Relaxed structures from a DFT study of interstitial C at the C core of the basal 90° Shockley partial in SiC (P63mc)

They can include metastable forms and reference structures, such as a clean host or a free molecule. Learned potentials proposed many of the starting structures, and made any amorphous part.

The defect in the dipole's cell (C449Si448), relaxed in r2SCAN:
897
Lattice="19.5527 -20.1928 -1.5565 17.7566 20.1928 1.5522 0 0 12.3107" pbc="T T T"
C 17.569 -17.966 -0.017
Si 19.357 -17.34 -0.014
C 19.445 -15.448 -0.013
Si 15.932 -14.798 -0.013
Si 21.231 -14.818 -0.014
C 15.967 -12.909 -0.012
C 21.278 -12.917 -0.014
Si 14.203 -12.28 -0.011
Si 19.507 -12.287 -0.013
Si 24.843 -12.3 -0.018
C 14.207 -10.409 -0.011
C 19.521 -10.397 -0.012
C 24.863 -10.392 -0.014
Si 12.433 -9.798 -0.01
Si 17.744 -9.77 -0.011
Si 23.082 -9.75 -0.012
Si 28.431 -9.761 -0.015
C 12.423 -7.927 -0.014
C 17.729 -7.88 -0.011
C 23.08 -7.842 -0.01
C 28.444 -7.832 -0.009
Si 8.887 -7.336 -0.012
Si 14.186 -7.298 -0.012
Si 19.497 -7.243 -0.011
Si 24.861 -7.195 -0.009
Si 30.237 -7.209 -0.017
C 8.897 -5.472 -0.018
C 14.155 -5.427 -0.014
C 19.45 -5.355 -0.011
C 24.836 -5.284 -0.005
C 30.265 -5.291 -0.021
Si 10.673 -4.916 -0.019
Si 5.424 -4.781 -0.004
Si 15.899 -4.761 -0.01
Si 21.212 -4.706 -0.011
Si 32.085 -4.693 -0.012
Si 26.624 -4.617 0.03
C 10.69 -3.09 -0.028
C 5.512 -2.888 0.004
C 15.81 -2.873 -0.011
C 21.102 -2.812 -0.015
C 32.166 -2.786 -0.018
Si 9.003 -2.465 -0.006
Si 14.034 -2.274 -0.006
Si 3.786 -2.223 0.003
Si 19.284 -2.2 -0.01
Si 24.648 -2.113 0.01
Si 30.377 -2.109 -0.03
C 13.843 -0.391 0.001
C 3.962 -0.326 0.008
C 19.078 -0.316 -0.013
C 36.003 -0.305 -0.011
C 26.57 -2.683 0.09
C 9.689 -0.534 0.421
Si 27.168 0.539 0.37
C 11.035 -0.596 1.275
Si 25.079 0.538 1.402
C 20.217 -17.977 1.529
Si 22.019 -17.353 1.533
C 22.106 -15.459 1.528
C 16.799 -15.434 1.525
Si 18.576 -14.808 1.524
Si 23.903 -14.836 1.526
C 13.322 -12.885 1.528
C 18.619 -12.913 1.525
C 23.945 -12.928 1.524
Si 16.853 -12.285 1.526
Si 22.171 -12.288 1.525
C 11.549 -10.412 1.531
C 16.862 -10.403 1.527
C 22.189 -10.39 1.526
C 27.537 -10.406 1.525
Si 9.774 -9.804 1.532
Si 15.087 -9.784 1.529
Si 20.408 -9.761 1.527
Si 25.759 -9.749 1.526
C 9.772 -7.937 1.526
C 15.073 -7.904 1.528
C 20.397 -7.863 1.528
C 25.765 -7.829 1.529
Si 11.545 -7.339 1.532
Si 16.835 -7.265 1.528
Si 22.171 -7.223 1.528
Si 27.552 -7.187 1.534
C 11.536 -5.484 1.531
C 6.278 -5.422 1.532
C 16.791 -5.386 1.528
C 22.128 -5.33 1.529
C 27.562 -5.267 1.546
Si 8.05 -4.84 1.528
Si 13.28 -4.818 1.528
Si 18.542 -4.731 1.528
Si 23.899 -4.674 1.532
Si 29.389 -4.657 1.532
C 2.898 -2.854 1.542
C 8.109 -2.949 1.524
C 13.233 -2.945 1.524
C 18.436 -2.841 1.527
C 23.785 -2.78 1.533
C 29.458 -2.76 1.532
Si 11.483 -2.404 1.505
Si 6.403 -2.257 1.53
Si 16.635 -2.228 1.538
Si 21.949 -2.174 1.53
Si 33.118 -2.176 1.525
C 6.596 -0.363 1.526
C 1.331 -0.312 1.545
C 16.428 -0.345 1.535
C 21.702 -0.292 1.527
C 33.357 -0.283 1.498
Si 8.387 0.246 1.548
Si 19.901 0.325 1.535
Si 35.155 0.335 1.52
Si 29.923 0.393 1.522
C 8.728 2.116 1.477
C 14.354 2.137 1.543
C 3.324 2.205 1.543
C 19.721 2.218 1.538
C 24.906 2.39 1.549
Si 10.62 2.679 1.51
Si 5.138 2.823 1.538
Si 16.127 2.797 1.543
Si 21.463 2.866 1.537
Si 31.851 2.892 1.542
C 10.622 4.611 1.522
C 5.225 4.716 1.536
C 16.047 4.692 1.539
C 21.389 4.752 1.544
C 31.915 4.777 1.542
Si 7.032 5.324 1.52
Si 12.426 5.267 1.538
Si 17.82 5.344 1.542
Si 28.42 5.459 1.548
C 7.066 7.24 1.531
C 12.422 7.195 1.54
C 17.787 7.243 1.543
C 23.115 7.289 1.55
C 28.421 7.323 1.545
Si 10.643 7.844 1.537
Si 15.999 7.853 1.544
Si 21.337 7.892 1.546
C 10.654 9.765 1.541
C 16.002 9.754 1.546
C 21.33 9.774 1.546
C 26.643 9.783 1.546
Si 14.226 10.392 1.544
Si 19.558 10.399 1.546
Si 24.869 10.395 1.547
C 14.253 12.302 1.547
C 19.58 12.293 1.547
C 24.872 12.268 1.546
Si 16.043 12.926 1.547
Si 21.355 12.912 1.547
C 16.101 14.822 1.549
C 21.405 14.799 1.549
Si 17.897 15.451 1.55
Si 16.256 17.993 1.549
Si 27.665 -2.093 1.606
Si 14.584 0.234 1.592
Si 3.129 0.315 1.551
C 30.077 2.287 1.557
Si 26.657 2.994 1.601
C 26.659 4.85 1.574
Si 23.14 5.408 1.552
Si 26.647 7.92 1.552
C 18.008 17.349 1.553
C 28.155 -0.239 1.735
Si 24.69 -2.117 3.042
C 9.096 -0.414 3.037
C 30.817 -0.25 3.013
C 24.416 -0.235 2.998
Si 22.558 0.362 3.045
Si 32.559 0.359 3.049
C 17.564 -17.965 3.062
Si 19.353 -17.338 3.065
C 19.442 -15.446 3.064
Si 15.942 -14.784 3.065
Si 21.228 -14.816 3.064
C 15.974 -12.901 3.066
C 21.276 -12.916 3.064
Si 14.206 -12.282 3.069
Si 19.506 -12.286 3.065
Si 24.845 -12.298 3.062
C 14.209 -10.411 3.069
C 19.52 -10.397 3.066
C 24.863 -10.39 3.065
Si 12.435 -9.802 3.07
Si 17.743 -9.771 3.067
Si 28.432 -9.759 3.066
Si 23.082 -9.75 3.065
C 12.428 -7.937 3.068
C 17.727 -7.881 3.068
C 23.08 -7.842 3.067
C 28.444 -7.83 3.074
Si 8.895 -7.334 3.064
Si 14.186 -7.296 3.069
Si 19.495 -7.244 3.068
Si 24.862 -7.196 3.067
Si 30.237 -7.208 3.075
C 8.907 -5.471 3.057
C 14.155 -5.426 3.07
C 19.447 -5.357 3.069
C 24.838 -5.287 3.068
C 30.267 -5.291 3.083
Si 10.666 -4.86 3.069
Si 5.429 -4.776 3.072
Si 15.899 -4.761 3.069
Si 21.209 -4.708 3.068
Si 32.092 -4.7 3.073
Si 26.627 -4.619 3.074
C 10.679 -2.995 3.069
C 5.526 -2.879 3.072
C 15.806 -2.887 3.071
C 21.094 -2.817 3.067
C 32.185 -2.805 3.077
C 26.578 -2.687 3.077
Si 8.978 -2.297 3.056
Si 14.018 -2.251 3.076
Si 3.798 -2.223 3.08
Si 19.277 -2.203 3.069
Si 30.415 -2.113 3.068
C 13.764 -0.444 3.078
C 3.985 -0.327 3.087
C 19.059 -0.32 3.066
C 35.995 -0.302 3.072
Si 10.965 0.125 3.093
Si 0.494 0.325 3.088
Si 5.785 0.285 3.099
Si 17.251 0.294 3.075
C 11.464 2.018 3.064
C 6.019 2.173 3.078
C 17.059 2.19 3.073
C 22.351 2.249 3.078
C 32.703 2.253 3.074
C 27.521 2.378 3.147
Si 13.356 2.656 3.072
Si 7.855 2.78 3.051
Si 18.812 2.836 3.073
Si 24.066 2.933 3.099
Si 34.476 2.869 3.073
Si 29.271 2.998 3.091
C 13.318 4.606 3.074
C 7.917 4.677 3.06
C 18.729 4.725 3.077
C 24.025 4.805 3.101
C 29.294 4.851 3.082
Si 9.732 5.274 3.069
Si 15.116 5.289 3.076
Si 20.49 5.373 3.081
Si 25.777 5.449 3.108
Si 31.064 5.434 3.081
C 9.745 7.204 3.075
C 15.1 7.209 3.079
C 20.457 7.265 3.083
C 25.766 7.316 3.094
Si 13.317 7.84 3.078
Si 7.969 7.868 3.075
Si 18.674 7.874 3.081
Si 23.991 7.911 3.089
Si 29.307 7.917 3.084
C 13.326 9.753 3.081
C 18.671 9.765 3.083
C 23.985 9.781 3.085
Si 11.551 10.412 3.081
Si 16.896 10.393 3.082
Si 22.214 10.402 3.085
C 11.57 12.338 3.085
C 16.923 12.295 3.085
C 22.228 12.288 3.085
Si 13.369 12.946 3.083
Si 18.705 12.921 3.085
Si 24.001 12.891 3.085
C 13.416 14.847 3.084
C 18.763 14.813 3.088
Si 20.548 15.442 3.089
Si 15.226 15.464 3.087
C 15.331 17.364 3.087
Si 18.913 17.984 3.093
Si 27.873 0.565 3.44
Si 8.391 0.245 4.54
Si 29.966 0.539 4.469
C 20.215 -17.975 4.602
Si 22.016 -17.35 4.607
C 22.103 -15.456 4.603
C 16.796 -15.436 4.603
Si 18.573 -14.808 4.603
Si 23.901 -14.834 4.601
C 13.319 -12.893 4.608
C 18.618 -12.913 4.604
C 23.943 -12.926 4.6
Si 16.853 -12.284 4.606
Si 22.17 -12.287 4.602
C 11.551 -10.414 4.609
C 16.861 -10.403 4.607
C 22.189 -10.389 4.604
C 27.536 -10.403 4.603
Si 9.775 -9.808 4.607
Si 15.087 -9.782 4.608
Si 20.408 -9.759 4.605
Si 25.759 -9.746 4.604
C 9.774 -7.945 4.6
C 15.072 -7.902 4.609
C 20.398 -7.861 4.606
C 25.763 -7.825 4.607
Si 11.544 -7.336 4.603
Si 16.834 -7.264 4.608
Si 22.174 -7.22 4.606
Si 27.547 -7.176 4.613
C 11.534 -5.481 4.603
C 6.276 -5.433 4.605
C 16.789 -5.385 4.611
C 22.134 -5.324 4.606
C 27.539 -5.243 4.624
Si 8.049 -4.846 4.589
Si 13.273 -4.808 4.61
Si 18.539 -4.73 4.608
Si 23.911 -4.666 4.605
Si 29.343 -4.606 4.608
C 8.106 -2.978 4.56
C 2.904 -2.852 4.619
C 13.22 -2.934 4.619
C 18.431 -2.84 4.609
C 23.819 -2.764 4.596
C 29.341 -2.632 4.603
Si 6.416 -2.268 4.616
Si 16.629 -2.226 4.605
Si 21.96 -2.172 4.599
Si 33.13 -2.177 4.607
C 1.36 -0.312 4.63
C 16.417 -0.344 4.613
C 21.703 -0.292 4.575
C 33.357 -0.284 4.604
Si 14.564 0.236 4.573
Si 3.179 0.309 4.65
Si 19.899 0.325 4.593
Si 35.153 0.336 4.613
Si 25.12 0.389 4.597
C 8.738 2.124 4.586
C 14.358 2.14 4.601
C 3.345 2.2 4.634
C 19.716 2.218 4.609
C 24.954 2.288 4.631
C 30.134 2.39 4.62
Si 10.624 2.688 4.614
Si 5.167 2.804 4.639
Si 16.129 2.797 4.603
Si 21.456 2.866 4.613
Si 31.884 2.935 4.615
C 10.627 4.62 4.616
C 5.235 4.706 4.625
C 16.05 4.693 4.612
C 21.386 4.753 4.619
C 26.657 4.837 4.649
C 31.934 4.807 4.617
Si 7.039 5.323 4.614
Si 12.431 5.271 4.611
Si 17.821 5.345 4.614
Si 23.133 5.421 4.627
Si 28.42 5.448 4.631
C 7.068 7.24 4.615
C 12.424 7.199 4.616
C 17.788 7.244 4.618
C 23.11 7.297 4.626
C 28.422 7.316 4.625
Si 10.645 7.849 4.614
Si 16.001 7.855 4.615
Si 21.335 7.895 4.622
Si 26.648 7.918 4.63
C 10.655 9.769 4.619
C 16.003 9.755 4.618
C 21.329 9.776 4.622
C 26.644 9.78 4.623
Si 14.226 10.395 4.618
Si 19.558 10.401 4.622
Si 24.87 10.395 4.623
C 14.253 12.305 4.622
C 19.58 12.295 4.623
C 24.876 12.27 4.621
Si 16.043 12.927 4.623
Si 21.356 12.915 4.624
C 16.101 14.823 4.625
C 21.407 14.803 4.626
Si 17.897 15.453 4.627
C 18.008 17.352 4.631
Si 16.255 17.994 4.628
Si 11.462 -2.378 4.653
Si 27.384 -2.063 4.672
C 6.609 -0.37 4.654
Si 26.663 2.975 4.674
C 26.895 -0.231 4.798
C 10.96 -0.579 4.922
C 9.481 -0.569 5.735
C 17.566 -17.966 6.136
Si 19.352 -17.338 6.138
C 19.442 -15.446 6.14
Si 15.932 -14.798 6.142
Si 21.226 -14.814 6.14
C 15.967 -12.909 6.143
C 21.275 -12.914 6.14
Si 14.203 -12.28 6.145
Si 19.505 -12.285 6.142
Si 24.844 -12.296 6.138
C 14.206 -10.409 6.146
C 19.52 -10.396 6.143
C 24.863 -10.389 6.142
Si 12.433 -9.798 6.148
Si 17.744 -9.769 6.145
Si 28.433 -9.757 6.141
Si 23.082 -9.749 6.143
C 12.423 -7.928 6.148
C 17.729 -7.879 6.146
C 23.08 -7.841 6.145
C 28.445 -7.829 6.147
Si 8.891 -7.349 6.136
Si 14.183 -7.292 6.148
Si 19.497 -7.242 6.145
Si 24.861 -7.194 6.146
Si 30.238 -7.207 6.138
C 8.904 -5.501 6.122
C 19.45 -5.354 6.145
C 30.265 -5.29 6.134
Si 5.423 -4.796 6.143
Si 15.893 -4.756 6.148
Si 21.212 -4.705 6.144
Si 32.085 -4.692 6.143
C 5.512 -2.907 6.141
C 21.1 -2.811 6.14
C 32.166 -2.786 6.137
Si 8.996 -2.387 6.064
Si 19.282 -2.199 6.142
Si 30.377 -2.109 6.125
C 19.072 -0.315 6.143
C 24.238 -0.259 6.101
C 36.009 -0.304 6.144
C 30.639 -0.217 6.076
Si 17.253 0.301 6.143
Si 22.493 0.353 6.124
Si 32.49 0.369 6.12
C 11.671 2.119 6.133
C 17.057 2.196 6.147
C 22.342 2.249 6.148
Si 7.926 2.758 6.147
Si 13.454 2.777 6.136
Si 18.814 2.837 6.148
C 14.15 -5.419 6.152
C 24.836 -5.283 6.151
Si 10.666 -4.898 6.153
Si 26.624 -4.617 6.185
C 10.676 -3.074 6.17
C 15.8 -2.868 6.152
C 26.57 -2.683 6.245
Si 14.017 -2.263 6.153
Si 3.803 -2.228 6.163
Si 24.648 -2.113 6.165
C 13.799 -0.381 6.16
C 4.053 -0.334 6.212
Si 12.007 0.222 6.195
Si 0.495 0.325 6.158
C 6.074 2.158 6.192
C 32.69 2.254 6.152
C 27.51 2.357 6.226
Si 24.06 2.938 6.152
Si 29.262 2.947 6.174
Si 34.47 2.867 6.154
C 7.936 4.671 6.153
C 13.369 4.676 6.15
C 18.731 4.727 6.154
C 24.022 4.808 6.158
C 29.287 4.82 6.169
Si 9.745 5.291 6.153
Si 15.147 5.326 6.151
Si 20.491 5.373 6.157
Si 25.776 5.446 6.182
Si 31.057 5.423 6.159
C 9.749 7.216 6.155
C 15.116 7.231 6.157
C 20.458 7.265 6.16
C 25.766 7.315 6.17
Si 13.327 7.85 6.152
Si 7.97 7.874 6.154
Si 18.676 7.876 6.157
Si 23.99 7.909 6.165
Si 29.308 7.918 6.162
C 13.331 9.758 6.156
C 18.671 9.766 6.159
C 23.984 9.779 6.162
Si 11.554 10.41 6.158
Si 16.896 10.394 6.158
Si 22.213 10.4 6.161
C 11.576 12.329 6.163
C 16.922 12.296 6.161
C 22.226 12.284 6.162
Si 13.372 12.944 6.163
Si 18.704 12.921 6.162
Si 24 12.885 6.16
C 13.422 14.844 6.166
C 18.763 14.814 6.164
Si 20.549 15.442 6.166
Si 15.229 15.463 6.165
C 15.338 17.362 6.167
Si 18.919 17.985 6.171
Si 5.921 0.26 6.253
Si 27.168 0.54 6.525
Si 9.463 0.215 7.442
Si 8.04 -4.878 7.644
C 8.08 -3.036 7.584
Si 25.079 0.539 7.557
C 8.965 2.111 7.612
C 20.209 -17.976 7.677
Si 22.009 -17.348 7.677
C 22.1 -15.454 7.677
C 16.798 -15.435 7.68
Si 18.574 -14.807 7.679
Si 23.897 -14.831 7.671
C 13.322 -12.886 7.684
C 18.618 -12.913 7.681
C 23.942 -12.924 7.675
Si 16.853 -12.284 7.681
Si 22.169 -12.286 7.679
C 11.548 -10.413 7.687
C 16.861 -10.403 7.682
C 22.189 -10.389 7.681
C 27.538 -10.402 7.68
Si 9.774 -9.804 7.689
Si 15.087 -9.783 7.684
Si 20.408 -9.76 7.682
Si 25.759 -9.747 7.681
C 9.77 -7.937 7.685
C 15.074 -7.903 7.684
C 20.397 -7.862 7.684
C 25.765 -7.827 7.684
Si 11.542 -7.333 7.691
Si 16.835 -7.262 7.684
Si 22.172 -7.223 7.683
Si 27.552 -7.185 7.69
C 11.529 -5.475 7.698
C 6.265 -5.447 7.684
C 16.79 -5.38 7.685
C 22.128 -5.33 7.684
C 27.562 -5.267 7.701
Si 13.264 -4.796 7.688
Si 18.542 -4.729 7.684
Si 23.9 -4.673 7.687
Si 29.389 -4.657 7.687
C 2.901 -2.863 7.696
C 13.198 -2.908 7.698
C 18.435 -2.838 7.684
C 23.785 -2.78 7.688
C 29.458 -2.76 7.687
Si 6.387 -2.349 7.693
Si 11.435 -2.312 7.685
Si 16.637 -2.223 7.686
Si 21.949 -2.173 7.684
Si 33.118 -2.176 7.679
C 1.341 -0.313 7.697
C 16.424 -0.338 7.693
C 21.702 -0.291 7.681
C 33.354 -0.283 7.65
Si 3.145 0.312 7.709
Si 14.614 0.278 7.697
Si 19.902 0.328 7.686
Si 35.151 0.335 7.671
Si 29.923 0.393 7.677
C 3.333 2.204 7.701
C 14.382 2.172 7.69
C 19.719 2.221 7.689
C 30.077 2.287 7.712
C 24.906 2.39 7.705
Si 5.157 2.812 7.699
Si 10.755 2.765 7.673
Si 16.152 2.816 7.688
Si 21.462 2.867 7.69
Si 31.85 2.892 7.697
C 5.23 4.712 7.694
C 10.68 4.665 7.689
C 16.061 4.709 7.693
C 21.389 4.753 7.698
C 26.659 4.85 7.729
C 31.914 4.777 7.697
Si 7.038 5.327 7.68
Si 12.465 5.312 7.69
Si 17.831 5.353 7.694
Si 23.14 5.408 7.706
Si 28.42 5.458 7.704
C 7.066 7.243 7.691
C 12.438 7.223 7.695
C 17.793 7.25 7.697
C 23.115 7.289 7.704
C 28.422 7.322 7.7
Si 10.65 7.854 7.694
Si 16.007 7.864 7.696
Si 21.337 7.891 7.7
Si 26.648 7.919 7.708
C 10.656 9.772 7.698
C 16.005 9.761 7.698
C 21.329 9.772 7.699
C 26.644 9.782 7.702
Si 14.227 10.396 7.698
Si 19.557 10.398 7.699
Si 24.868 10.392 7.7
C 14.254 12.304 7.701
C 19.577 12.291 7.701
C 24.871 12.262 7.698
Si 16.043 12.926 7.701
Si 21.353 12.908 7.701
C 16.102 14.822 7.703
C 21.402 14.793 7.702
Si 17.898 15.451 7.704
C 18.012 17.348 7.708
Si 16.259 17.993 7.704
Si 27.665 -2.093 7.761
C 11.224 -0.42 7.753
Si 26.657 2.994 7.756
C 6.758 -0.51 7.892
C 28.154 -0.239 7.891
C 8.274 -0.518 8.631
Si 8.832 -2.346 9.105
Si 7.929 2.736 9.145
C 17.563 -17.966 9.217
Si 19.35 -17.339 9.217
C 19.441 -15.447 9.219
Si 15.943 -14.785 9.221
Si 21.226 -14.815 9.217
C 15.974 -12.901 9.222
C 21.275 -12.915 9.218
Si 14.206 -12.282 9.224
Si 19.505 -12.286 9.22
Si 24.844 -12.3 9.213
C 14.208 -10.412 9.224
C 19.52 -10.396 9.221
C 24.864 -10.391 9.219
Si 12.435 -9.802 9.224
Si 17.743 -9.77 9.222
Si 23.082 -9.75 9.22
Si 28.432 -9.758 9.222
C 12.429 -7.937 9.222
C 17.729 -7.88 9.222
C 23.08 -7.842 9.222
C 28.444 -7.83 9.23
Si 8.889 -7.331 9.221
Si 14.186 -7.294 9.221
Si 19.496 -7.243 9.222
Si 24.862 -7.196 9.223
Si 30.237 -7.207 9.231
C 8.889 -5.464 9.211
C 14.155 -5.419 9.22
C 19.449 -5.355 9.223
C 24.838 -5.287 9.223
C 30.267 -5.291 9.239
Si 5.421 -4.804 9.232
Si 10.638 -4.839 9.211
Si 15.897 -4.755 9.223
Si 21.211 -4.707 9.223
Si 32.092 -4.7 9.229
Si 26.627 -4.619 9.23
C 5.515 -2.923 9.246
C 10.596 -2.94 9.213
C 15.803 -2.864 9.226
C 21.095 -2.816 9.222
C 32.185 -2.805 9.232
C 26.578 -2.687 9.232
Si 14.024 -2.254 9.226
Si 3.793 -2.239 9.237
Si 19.281 -2.201 9.223
Si 24.69 -2.117 9.197
Si 30.415 -2.113 9.224
C 19.063 -0.317 9.219
C 30.817 -0.251 9.167
C 35.987 -0.303 9.22
C 24.416 -0.234 9.153
Si 0.48 0.325 9.231
Si 17.266 0.307 9.225
Si 22.559 0.363 9.199
Si 32.559 0.358 9.204
C 6.05 2.147 9.218
C 11.677 2.121 9.236
C 17.066 2.201 9.229
C 22.35 2.25 9.233
C 32.702 2.253 9.229
Si 13.465 2.785 9.237
Si 18.82 2.842 9.229
Si 34.475 2.869 9.228
Si 29.271 2.998 9.247
C 7.939 4.653 9.196
C 13.373 4.681 9.232
C 18.734 4.731 9.234
C 29.294 4.85 9.238
Si 9.75 5.282 9.223
Si 15.153 5.332 9.234
Si 20.493 5.376 9.237
Si 31.064 5.434 9.236
C 9.749 7.209 9.232
C 15.117 7.236 9.236
C 20.459 7.267 9.239
Si 7.971 7.873 9.229
Si 13.328 7.854 9.236
Si 18.678 7.878 9.237
Si 23.99 7.91 9.244
Si 29.307 7.916 9.24
C 13.329 9.762 9.239
C 18.672 9.766 9.238
C 23.984 9.779 9.241
Si 11.552 10.416 9.238
Si 16.897 10.396 9.238
Si 22.211 10.397 9.24
C 11.57 12.341 9.241
C 16.922 12.296 9.24
C 22.221 12.278 9.24
Si 13.369 12.947 9.239
Si 18.704 12.919 9.241
Si 23.994 12.877 9.237
C 13.416 14.848 9.24
C 18.762 14.811 9.243
Si 20.548 15.434 9.243
Si 15.226 15.464 9.241
C 15.331 17.363 9.24
Si 18.917 17.982 9.247
C 13.788 -0.368 9.259
C 3.97 -0.339 9.252
Si 11.965 0.228 9.26
Si 5.764 0.256 9.273
C 27.521 2.378 9.302
Si 24.065 2.933 9.254
C 24.024 4.806 9.256
Si 25.777 5.449 9.263
C 25.766 7.316 9.25
Si 27.873 0.565 9.596
Si 8.327 0.238 10.375
Si 29.967 0.539 10.625
Si 23.9 -14.833 10.749
C 11.53 -5.473 10.738
C 8.1 -2.932 10.746
C 21.704 -0.292 10.729
Si 19.903 0.327 10.749
C 8.772 2.086 10.699
Si 7.038 5.314 10.745
C 20.213 -17.976 10.755
Si 22.013 -17.349 10.755
C 22.103 -15.456 10.754
C 16.797 -15.437 10.759
Si 18.575 -14.809 10.76
C 13.318 -12.892 10.763
C 18.619 -12.914 10.76
C 23.944 -12.927 10.752
Si 16.854 -12.285 10.761
Si 22.17 -12.288 10.757
C 11.548 -10.411 10.763
C 16.862 -10.403 10.762
C 22.189 -10.39 10.759
C 27.536 -10.407 10.756
Si 9.773 -9.802 10.764
Si 15.088 -9.783 10.761
Si 20.409 -9.759 10.76
Si 25.759 -9.749 10.759
C 9.77 -7.934 10.76
C 15.074 -7.903 10.76
C 20.399 -7.861 10.761
C 25.763 -7.827 10.763
Si 11.543 -7.335 10.75
Si 16.835 -7.264 10.761
Si 22.175 -7.22 10.761
Si 27.547 -7.177 10.769
C 6.276 -5.43 10.77
C 16.791 -5.381 10.76
C 22.135 -5.324 10.761
C 27.539 -5.243 10.78
Si 8.043 -4.836 10.751
Si 13.275 -4.816 10.757
Si 18.543 -4.73 10.761
Si 23.911 -4.666 10.76
Si 29.343 -4.606 10.764
C 2.895 -2.86 10.774
C 13.219 -2.931 10.756
C 18.436 -2.839 10.761
C 23.82 -2.764 10.751
C 29.341 -2.632 10.759
Si 11.462 -2.401 10.756
Si 6.388 -2.27 10.784
Si 16.642 -2.224 10.764
Si 21.962 -2.171 10.754
Si 33.129 -2.177 10.762
Si 27.384 -2.063 10.828
C 11.207 -0.498 10.82
C 6.599 -0.377 10.831
C 1.325 -0.313 10.772
C 16.442 -0.339 10.766
C 33.356 -0.285 10.759
Si 3.121 0.313 10.781
Si 14.645 0.279 10.778
Si 35.151 0.336 10.767
Si 25.12 0.389 10.753
C 3.327 2.204 10.767
C 14.392 2.171 10.776
C 19.716 2.22 10.767
C 24.953 2.288 10.786
C 30.135 2.39 10.776
Si 10.687 2.678 10.756
Si 5.149 2.817 10.756
Si 16.158 2.818 10.774
Si 21.457 2.867 10.77
Si 31.885 2.934 10.771
Si 26.663 2.975 10.83
C 10.641 4.611 10.765
C 5.228 4.712 10.76
C 16.063 4.709 10.773
C 21.387 4.755 10.776
C 26.656 4.836 10.805
C 31.934 4.806 10.773
Si 12.442 5.286 10.77
Si 17.832 5.353 10.775
Si 23.134 5.421 10.783
Si 28.42 5.448 10.787
C 7.067 7.235 10.761
C 12.426 7.207 10.771
C 17.794 7.25 10.776
C 23.111 7.297 10.783
C 28.421 7.316 10.781
Si 10.645 7.851 10.771
Si 16.007 7.864 10.776
Si 21.335 7.895 10.78
Si 26.648 7.919 10.786
C 10.655 9.77 10.775
C 16.005 9.76 10.778
C 21.328 9.774 10.78
C 26.643 9.781 10.78
Si 14.227 10.396 10.778
Si 19.556 10.398 10.779
Si 24.869 10.394 10.78
C 14.253 12.306 10.779
C 19.576 12.291 10.78
C 24.872 12.268 10.778
Si 16.043 12.926 10.779
Si 21.352 12.906 10.78
C 16.1 14.822 10.78
C 21.4 14.789 10.782
Si 17.896 15.451 10.781
C 18.006 17.349 10.783
Si 16.252 17.993 10.78
C 26.895 -0.231 10.953
C 9.833 -0.382 11.336
C 30.64 -0.218 12.232
C 24.237 -0.259 12.257
Si 12.08 0.207 12.323
Si 0.485 0.325 12.313
Si 5.76 0.297 12.327
Si 17.265 0.301 12.314
Si 22.493 0.352 12.281
Si 32.492 0.369 12.277
C 11.655 2.085 12.304
C 6.006 2.178 12.3
C 17.061 2.195 12.314
C 22.342 2.248 12.304
C 32.691 2.254 12.308
Si 7.849 2.752 12.254
Si 13.445 2.774 12.315
Si 18.817 2.837 12.312
Si 24.06 2.937 12.308
Si 29.262 2.947 12.33
Si 34.472 2.866 12.31
C 7.918 4.661 12.28
C 13.36 4.668 12.309
C 18.732 4.727 12.314
C 24.022 4.807 12.315
C 29.287 4.82 12.324
Si 9.731 5.273 12.296
Si 15.142 5.322 12.312
Si 20.492 5.374 12.316
Si 25.776 5.446 12.337
Si 31.057 5.423 12.314
C 9.745 7.204 12.306
C 15.112 7.227 12.312
C 20.458 7.265 12.318
C 25.765 7.315 12.326
Si 13.322 7.842 12.314
Si 7.969 7.867 12.304
Si 18.676 7.875 12.318
Si 23.99 7.91 12.322
Si 29.306 7.919 12.317
C 13.329 9.753 12.315
C 18.671 9.765 12.318
C 23.985 9.78 12.319
Si 11.553 10.408 12.315
Si 16.896 10.393 12.318
Si 22.213 10.4 12.318
C 11.576 12.327 12.318
C 16.922 12.294 12.319
C 22.226 12.285 12.319
Si 13.371 12.943 12.32
Si 18.703 12.92 12.319
Si 24.001 12.886 12.319
C 13.422 14.844 12.322
C 18.76 14.811 12.321
Si 20.546 15.437 12.321
Si 15.229 15.463 12.321
C 15.337 17.362 12.322
Si 18.91 17.983 12.323
C 27.51 2.357 12.381
